Relaxed point defects in RuMg7Zn4F24 (Pmmm)

Each is one defect in a periodic cell, named by the atoms that it adds and removes. Nearby atoms may have rearranged, and its site needn't be the most stable one. Unless it was free, the lattice is the bulk crystal's, which may come from another functional.

One interstitial H atom (F48HMg14Ru2Zn8, charge +1), loosely relaxed in r2SCAN:
73
Lattice="6.6025 6.6153 0 6.6025 -6.6153 0 6.6025 0 -9.273" pbc="T T T"
Ru 13.225 -0.029 -9.269
H 14.13 5.233 -9.269
Ru 13.251 6.503 -9.265
F 13.289 -5.364 -7.761
F 9.879 -1.961 -7.794
F 16.513 -1.983 -7.763
F 9.945 2.015 -7.754
F 16.499 1.994 -7.792
Mg 13.22 -3.322 -7.744
F 13.205 -1.374 -7.682
Mg 9.955 0.036 -7.695
Mg 16.503 -0.002 -7.695
F 13.234 1.342 -7.687
Mg 13.151 3.276 -7.709
F 13.004 5.287 -7.625
F 11.93 -3.371 -6.218
F 7.859 -3.266 -6.206
Zn 9.891 -3.301 -6.209
F 4.577 0.05 -6.171
F 8.622 -0.005 -6.206
F 11.186 0.011 -6.164
Zn 13.215 -0.02 -6.185
F 15.238 -0.015 -6.176
F 7.868 3.269 -6.198
Zn 9.893 3.327 -6.177
F 11.919 3.296 -6.155
Zn 6.599 0.011 -6.087
F 9.906 -1.968 -4.654
F 13.199 -1.353 -4.662
F 13.232 1.338 -4.667
Mg 9.895 -6.601 -4.631
F 9.869 -4.626 -4.65
Mg 13.203 -3.316 -4.648
F 6.595 -1.353 -4.613
Mg 9.894 0.014 -4.643
F 6.627 1.338 -4.609
F 9.869 1.991 -4.625
Mg 13.203 3.3 -4.626
F 9.907 4.649 -4.619
Zn 13.201 0.012 -3.19
F 7.868 -3.346 -3.075
Zn 9.894 -3.293 -3.097
F 11.92 -3.319 -3.119
F 4.582 0.01 -3.11
Zn 6.61 -0.021 -3.092
F 8.634 -0.015 -3.099
F 15.223 -0.006 -3.069
F 11.18 0.05 -3.103
F 11.932 3.245 -3.055
Zn 9.895 3.316 -3.067
F 7.859 3.35 -3.068
F 13.003 -1.328 -1.652
F 6.602 -1.374 -1.592
Mg 3.352 0.036 -1.579
Mg 9.899 -0.001 -1.581
F 6.63 1.339 -1.587
Mg 6.549 3.274 -1.566
F 6.687 -5.368 -1.511
Mg 6.618 -3.324 -1.529
F 3.276 -1.961 -1.481
F 9.909 -1.984 -1.512
F 3.341 2.014 -1.519
F 9.896 1.994 -1.483
F 5.325 -3.374 -0.001
Mg 3.32 -3.297 -0.001
F 7.902 -3.337 0
Mg 9.904 -3.3 0
F 11.235 -0.077 -0.002
F 4.542 -0.004 -0.001
F 8.719 -0.005 -0.002
F 2.078 0.22 -0.001
F 5.31 3.312 -0.002
F 7.862 3.435 -0.001

One interstitial H atom (F48HMg14Ru2Zn8, charge -1), loosely relaxed in r2SCAN:
73
Lattice="6.6025 6.6153 0 6.6025 -6.6153 0 6.6025 0 -9.273" pbc="T T T"
Mg 9.896 -3.272 -9.271
F 11.915 -3.23 -9.255
F 11.192 0.023 -9.268
F 17.815 -0.004 -9.22
F 14.476 3.302 -9.244
Ru 6.737 0.028 -9.148
H 7.109 -1.104 -8.052
F 16.26 -1.954 -7.844
F 9.903 -1.943 -7.787
F 9.956 2.049 -7.775
F 16.499 2.039 -7.776
F 13.331 -5.115 -7.671
Mg 13.278 -3.213 -7.728
F 13.229 -1.275 -7.669
Mg 16.541 0.015 -7.706
Mg 9.931 0.055 -7.703
F 13.307 1.328 -7.704
Mg 13.074 3.264 -7.704
F 11.966 4.681 -6.997
Zn 6.532 -0.28 -6.49
F 11.167 -6.343 -6.161
Zn 9.921 -3.264 -6.216
F 7.845 -3.225 -6.235
F 11.954 -3.225 -6.192
F 8.641 -0.015 -6.2
F 11.194 -0.005 -6.163
F 15.264 0.015 -6.17
F 7.959 3.421 -6.168
Zn 10.087 3.412 -6.233
Zn 13.225 0.061 -6.111
F 11.941 2.621 -5.94
F 9.906 -1.936 -4.654
F 6.619 -1.355 -4.704
Mg 9.881 0.055 -4.652
F 6.665 1.345 -4.703
Mg 6.664 3.291 -4.671
F 10.024 4.699 -4.661
Mg 9.931 -6.54 -4.639
F 9.852 -4.561 -4.633
Mg 6.639 -3.345 -4.625
F 13.222 -1.325 -4.609
F 9.788 2.02 -4.61
F 13.475 1.297 -4.524
Zn 6.656 0.031 -3.241
F 11.963 -3.282 -3.11
F 7.894 -3.245 -3.07
Zn 9.93 -3.237 -3.093
F 8.684 -0.002 -3.069
F 11.208 0.032 -3.123
F 15.299 -0.032 -3.06
F 4.614 0.067 -3.117
Zn 9.914 3.348 -3.105
F 11.937 3.325 -3.106
F 7.897 3.375 -3.071
Zn 13.254 -0.027 -3.041
F 6.588 -1.309 -1.673
F 6.658 1.359 -1.662
F 6.516 -5.23 -1.603
Mg 3.39 0.041 -1.569
Mg 9.991 0.045 -1.551
Mg 6.577 -3.277 -1.541
F 3.325 -1.959 -1.505
F 9.967 -1.946 -1.513
F 3.33 2.038 -1.549
F 9.95 2.036 -1.508
Mg 6.616 3.312 -1.531
F 6.639 5.276 -1.507
F 7.893 -3.268 -0.069
Mg 9.881 -3.278 -0.024
Ru 6.668 0.015 -0.048
F 8.742 0.079 -0.038
F 2.181 0.154 -0.031
F 5.287 3.247 -0.05

One interstitial H atom (F48HMg14Ru2Zn8, charge -3, atomic moments summing to 1.9 μB), loosely relaxed in r2SCAN:
73
Lattice="6.6025 6.6153 0 6.6025 -6.6153 0 6.6025 0 -9.273" pbc="T T T"
F 11.167 0.004 -9.253
Ru 13.315 -6.018 -8.736
H 7.838 1.539 -8.078
F 16.031 1.889 -8.001
Mg 13.138 -3.494 -7.776
F 9.933 -2.045 -7.79
F 16.519 -2.027 -7.78
Mg 9.731 -0.028 -7.763
F 10.019 1.982 -7.789
Mg 13.328 3.181 -7.763
F 13.25 -1.437 -7.741
Mg 16.561 0.021 -7.747
F 13.222 1.239 -7.663
F 13.334 5.018 -7.69
F 11.528 -4.371 -7.036
Zn 6.574 0.23 -6.406
F 7.993 -3.431 -6.155
Zn 10.089 -3.322 -6.213
F 11.189 0.018 -6.219
F 15.213 -0.037 -6.215
F 11.969 3.215 -6.193
F 7.875 3.303 -6.188
Zn 9.941 3.282 -6.228
Zn 13.177 -0.169 -6.134
F 8.73 -0.091 -6.084
F 11.073 6.401 -6.124
F 11.973 -2.49 -5.759
Mg 6.674 -3.291 -4.707
F 6.647 -1.314 -4.698
F 9.937 1.939 -4.661
Mg 9.864 6.56 -4.653
F 9.96 -4.69 -4.638
F 9.789 -2.016 -4.564
Mg 9.958 -0.06 -4.647
F 13.212 1.309 -4.641
F 6.589 1.424 -4.631
Mg 6.683 3.398 -4.59
F 9.845 4.571 -4.632
F 13.606 -1.264 -4.481
Zn 6.655 0.019 -3.232
F 11.966 3.355 -3.19
F 8.724 -6.543 -3.062
Zn 9.93 -3.373 -3.103
F 7.905 -3.307 -3.124
F 11.953 -3.341 -3.092
F 4.607 -0.04 -3.137
F 8.691 0.016 -3.08
F 11.213 -0.037 -3.146
F 7.924 3.225 -3.059
Zn 9.951 3.23 -3.104
Zn 13.281 0.033 -2.987
F 6.562 -5.149 -1.703
F 6.607 -1.312 -1.706
F 6.549 5.232 -1.67
Mg 6.62 -3.253 -1.589
F 3.398 -2.06 -1.601
F 10.015 -2.043 -1.562
Mg 3.395 -0.057 -1.574
Mg 9.998 -0.056 -1.566
F 6.593 1.33 -1.636
F 9.972 1.937 -1.545
F 3.34 1.957 -1.507
Mg 6.584 3.337 -1.537
F 2.174 -0.313 -0.164
F 5.289 -3.196 -0.134
F 7.957 -3.097 -0.149
F 8.697 -0.181 -0.1
F 7.909 3.279 -0.136
Ru 6.629 -0.047 -0.027
F 11.148 -0.042 -0.024
F 5.321 3.197 -0.008
Mg 3.322 3.3 -0.017
Mg 9.891 3.274 -0.03

One interstitial H atom (F48HMg14Ru2Zn8, charge -2, atomic moments summing to 0.9 μB), loosely relaxed in r2SCAN:
73
Lattice="6.6025 6.6153 0 6.6025 -6.6153 0 6.6025 0 -9.273" pbc="T T T"
F 11.198 -0.005 -9.268
F 11.93 3.204 -9.257
F 17.784 0.124 -9.23
Ru 6.731 0.19 -9.031
H 7.195 1.359 -7.993
F 16.107 1.94 -7.927
Mg 13.11 -3.385 -7.793
F 9.974 -2.045 -7.787
F 16.531 -2.014 -7.785
F 13.291 -1.392 -7.754
F 9.915 1.967 -7.8
Mg 9.922 -0.042 -7.699
Mg 16.547 0.025 -7.719
F 13.236 1.209 -7.666
Mg 13.323 3.127 -7.72
F 13.307 4.947 -7.486
F 11.714 -4.5 -7.026
Zn 6.562 0.178 -6.567
F 7.861 3.257 -6.254
Zn 10.138 -3.423 -6.25
F 8.702 0.007 -6.168
F 11.212 0.023 -6.177
F 15.254 -0.031 -6.187
F 11.945 3.141 -6.176
Zn 9.93 3.273 -6.226
F 8.012 -3.49 -6.139
Zn 13.219 -0.157 -6.115
F 11.14 6.405 -6.147
F 11.982 -2.53 -5.861
F 6.597 1.379 -4.755
Mg 6.679 -3.285 -4.704
F 6.668 -1.314 -4.724
F 13.229 1.307 -4.652
F 9.841 4.585 -4.652
F 10.031 -4.687 -4.634
F 9.802 -2.008 -4.623
Mg 9.908 -0.048 -4.65
F 9.898 1.952 -4.645
Mg 6.67 3.356 -4.633
Mg 9.92 6.566 -4.64
F 13.564 -1.296 -4.478
Zn 6.657 0.026 -3.276
F 11.951 3.399 -3.183
F 7.92 -3.286 -3.122
Zn 9.935 -3.318 -3.117
F 11.965 -3.286 -3.1
F 11.205 -0.054 -3.146
F 4.615 -0.044 -3.114
F 8.689 0.024 -3.074
F 15.324 0.052 -3.053
F 7.904 3.261 -3.063
Zn 9.939 3.282 -3.102
Zn 13.265 0.037 -3.031
F 6.545 -5.13 -1.771
F 6.653 -1.307 -1.713
F 6.603 1.342 -1.666
Mg 6.621 -3.247 -1.598
Mg 3.385 -0.008 -1.557
Mg 10.016 -0.013 -1.558
F 3.317 -2.005 -1.543
F 10.02 -2.008 -1.518
F 3.347 1.99 -1.522
F 9.956 1.977 -1.547
Mg 6.582 3.345 -1.531
F 6.545 5.307 -1.528
F 5.292 -3.206 -0.121
F 7.921 -3.213 -0.077
F 8.738 -0.127 -0.073
Ru 6.666 -0.032 -0.062
F 7.897 3.299 -0.092
F 2.196 -0.077 -0.014
Mg 3.318 3.301 -0.011
Mg 9.888 3.282 -0.03

One interstitial H atom (F48HMg14Ru2Zn8, atomic moments summing to 1 μB), loosely relaxed in r2SCAN:
73
Lattice="6.6025 6.6153 0 6.6025 -6.6153 0 6.6025 0 -9.273" pbc="T T T"
F 14.48 3.267 -9.255
H 14.038 5.299 -8.731
Mg 13.216 -3.334 -7.756
F 9.87 -1.971 -7.806
F 16.492 -2.004 -7.764
F 9.917 2.002 -7.778
F 16.529 1.99 -7.798
F 13.28 -5.326 -7.717
F 13.213 -1.373 -7.687
Mg 9.922 0.023 -7.735
Mg 16.556 -0.016 -7.708
F 13.226 1.328 -7.68
Mg 13.12 3.275 -7.699
F 12.675 5.117 -7.313
F 7.864 -3.29 -6.208
Zn 9.893 -3.315 -6.222
F 11.931 -3.333 -6.21
F 8.626 -0.02 -6.216
F 11.176 0.003 -6.193
Zn 13.214 -0.019 -6.176
F 15.238 -0.017 -6.204
F 7.873 3.295 -6.199
Zn 9.899 3.296 -6.188
Zn 6.584 -0.023 -6.145
F 4.539 0.165 -6.137
F 11.887 3.078 -6.097
F 9.916 -1.971 -4.675
F 13.209 -1.345 -4.652
Mg 9.894 0.002 -4.656
F 13.276 1.329 -4.657
F 9.908 4.656 -4.656
Mg 9.882 -6.587 -4.645
F 9.854 -4.608 -4.638
Mg 6.608 -3.314 -4.638
Mg 13.209 -3.311 -4.649
F 6.613 -1.348 -4.598
F 6.643 1.338 -4.649
F 9.84 1.971 -4.618
F 7.883 -3.279 -3.098
Zn 9.908 -3.274 -3.101
F 11.94 -3.309 -3.109
F 4.592 0.018 -3.129
Zn 6.627 0.01 -3.12
F 8.652 -0.013 -3.091
F 11.179 -0.005 -3.124
Zn 13.212 0.026 -3.148
F 15.252 0.002 -3.088
F 7.879 3.313 -3.088
Zn 9.901 3.329 -3.092
F 11.916 3.336 -3.106
F 6.562 -5.212 -1.689
F 6.604 5.271 -1.659
Mg 6.6 -3.288 -1.557
F 6.606 -1.345 -1.611
Mg 3.367 0.032 -1.6
Mg 9.938 0.001 -1.571
F 6.623 1.346 -1.605
F 3.28 -1.97 -1.497
F 9.914 -1.982 -1.512
F 3.362 2.023 -1.547
F 9.929 1.993 -1.512
Mg 6.598 3.298 -1.54
F 2.122 0.236 -0.09
F 5.311 -3.319 -0.006
F 7.898 -3.319 -0.022
Mg 9.902 -3.305 -0.015
Ru 0.107 -0.078 -0.023
F 11.239 -0.093 -0.012
F 4.558 -0.011 -0.012
Ru 6.641 -0.013 -0.007
F 8.735 0.005 -0.003
F 5.303 3.291 -0.02
Mg 9.898 3.305 -0.014
